Relaxed surfaces of Cd2TeO5 (Cmcm)

Miller indices refer to the conventional cell with roughly a = 4.0 Å, b = 11.0 Å, c = 10.4 Å. A slab's termination, or an adsorbate's site, needn't be the most stable one. Unless it was free, the lattice is the bulk crystal's, which may come from another functional.

A (110) slab (12 Cd, 30 O and 6 Te atoms), relaxed in r2SCAN with the first 16 atoms held:
48
Lattice="5.9813 0 0 0 10.4736 0 0 0 24.0632" pbc="T T F"
O 0.129 7.855 10.893
O 0.367 1.215 10.975
O 0.367 4.022 10.975
Te 1.64 2.618 11.417
Cd 1.939 5.993 11.52
Cd 1.939 9.717 11.52
O 2.863 1.261 11.841
O 2.863 3.976 11.841
O 3.963 6.498 12.222
O 3.963 9.213 12.222
Cd 4.887 0.756 12.543
Cd 4.887 4.481 12.543
Te 5.187 7.855 12.646
O 0.478 6.451 13.088
O 0.478 9.259 13.088
O 0.716 2.618 13.17
O 1.849 1.213 7.199
O 1.849 4.024 7.199
O 1.854 7.855 7.314
Te 2.953 2.618 7.836
Cd 3.215 6.017 7.781
Cd 3.215 9.694 7.781
O 4.271 1.278 8.041
O 4.271 3.959 8.041
O 5.348 6.519 8.306
O 5.348 9.191 8.306
Cd 0.293 0.714 8.776
Cd 0.293 4.523 8.776
Te 0.621 7.855 8.839
O 1.757 6.363 9.423
O 1.757 9.347 9.423
O 2.037 2.618 9.489
O 5.07 1.126 14.64
O 5.07 4.11 14.64
O 4.79 7.855 14.574
Te 0.224 2.618 15.225
Cd 0.553 5.951 15.287
Cd 0.553 9.76 15.287
O 1.479 1.282 15.757
O 1.479 3.955 15.757
O 2.556 6.515 16.023
O 2.556 9.196 16.023
Te 3.874 7.855 16.227
Cd 3.612 0.78 16.282
Cd 3.612 4.457 16.282
O 4.973 2.618 16.749
O 4.977 6.45 16.865
O 4.977 9.261 16.865

A (010) slab (8 Cd, 20 O and 4 Te atoms), relaxed in r2SCAN:
32
Lattice="3.919 0 0 0 10.4736 0 0 0 24.5179" pbc="T T F"
O 0 1.254 7.225
O 0 3.983 7.225
Cd 0 5.782 8.328
Cd 0 9.928 8.328
Te 0 2.618 8.476
O 1.96 2.618 8.903
O 1.96 6.495 8.878
O 1.96 9.215 8.878
O 0 1.228 9.927
O 0 4.008 9.927
O 0 7.855 9.996
Te 1.96 7.855 10.259
Cd 1.96 0.884 10.802
Cd 1.96 4.353 10.802
O 1.96 6.484 11.547
O 1.96 9.226 11.547
O 1.96 1.247 12.971
O 1.96 3.99 12.971
Cd 1.96 6.121 13.716
Cd 1.96 9.59 13.716
Te 1.96 2.618 14.259
O 0 2.618 14.522
O 0 6.465 14.591
O 0 9.245 14.591
O 1.96 1.259 15.64
O 1.96 3.978 15.64
O 1.96 7.855 15.615
Te 0 7.855 16.041
Cd 0 0.545 16.19
Cd 0 4.692 16.19
O 0 6.491 17.293
O 0 9.219 17.293

A (100) slab (24 Cd, 60 O and 12 Te atoms), relaxed in r2SCAN with the first 32 atoms held:
96
Lattice="10.4736 0 0 0 11.3023 0 0 0 24.1776" pbc="T T F"
O 1.261 0.582 11.109
O 3.976 0.582 11.109
Cd 5.993 1.56 11.109
Cd 9.717 1.56 11.109
Te 2.618 1.877 11.109
O 1.215 3.224 11.109
O 4.022 3.224 11.109
O 7.855 3.476 11.109
O 2.618 7.826 11.109
O 6.451 8.078 11.109
O 9.259 8.078 11.109
Te 7.855 9.426 11.109
Cd 0.756 9.742 11.109
Cd 4.481 9.742 11.109
O 6.498 10.72 11.109
O 9.213 10.72 11.109
O 2.618 2.175 13.069
O 6.451 2.427 13.069
O 9.259 2.427 13.069
Te 7.855 3.774 13.069
Cd 0.756 4.091 13.069
Cd 4.481 4.091 13.069
O 6.498 5.069 13.069
O 9.213 5.069 13.069
O 1.261 6.233 13.069
O 3.976 6.233 13.069
Cd 5.993 7.211 13.069
Cd 9.717 7.211 13.069
Te 2.618 7.528 13.069
O 1.215 8.875 13.069
O 4.022 8.875 13.069
O 7.855 9.127 13.069
O 1.28 0.469 6.961
O 3.957 0.469 6.961
O 6.516 10.833 6.961
O 9.194 10.833 6.961
Cd 5.979 1.706 7.14
Cd 9.731 1.706 7.14
O 1.219 3.046 7.088
O 4.017 3.046 7.088
O 6.456 8.256 7.088
O 9.254 8.256 7.088
Cd 0.743 9.596 7.14
Cd 4.494 9.596 7.14
O 7.855 3.076 7.172
O 2.618 8.227 7.172
Te 2.618 1.773 7.293
Te 7.855 9.53 7.293
Te 7.855 3.683 9.039
O 6.515 5.032 8.974
O 9.196 5.032 8.974
O 1.278 6.27 8.974
O 3.959 6.27 8.974
Te 2.618 7.619 9.039
Cd 0.755 4.11 9.077
Cd 4.481 4.11 9.077
Cd 5.992 7.192 9.077
Cd 9.718 7.192 9.077
O 2.618 2.073 9.153
O 6.366 2.418 9.194
O 9.344 2.418 9.194
O 1.129 8.884 9.194
O 4.108 8.884 9.194
O 7.855 9.229 9.153
O 1.129 3.233 14.984
O 4.108 3.233 14.984
O 7.855 3.578 15.024
O 2.618 7.724 15.024
O 6.366 8.07 14.984
O 9.344 8.07 14.984
Cd 5.992 1.541 15.101
Cd 9.718 1.541 15.101
Te 2.618 1.968 15.139
Te 7.855 9.334 15.139
Cd 0.755 9.762 15.101
Cd 4.481 9.762 15.101
O 1.278 0.619 15.204
O 3.959 0.619 15.204
O 6.515 10.683 15.204
O 9.196 10.683 15.204
Te 7.855 3.879 16.885
Te 2.618 7.424 16.885
O 2.618 2.575 17.006
Cd 0.743 3.945 17.038
Cd 4.494 3.945 17.038
Cd 5.979 7.357 17.038
Cd 9.731 7.357 17.038
O 7.855 8.727 17.006
O 6.456 2.605 17.09
O 9.254 2.605 17.09
O 1.219 8.697 17.09
O 4.017 8.697 17.09
O 6.516 5.182 17.217
O 9.194 5.182 17.217
O 1.28 6.12 17.217
O 3.957 6.12 17.217
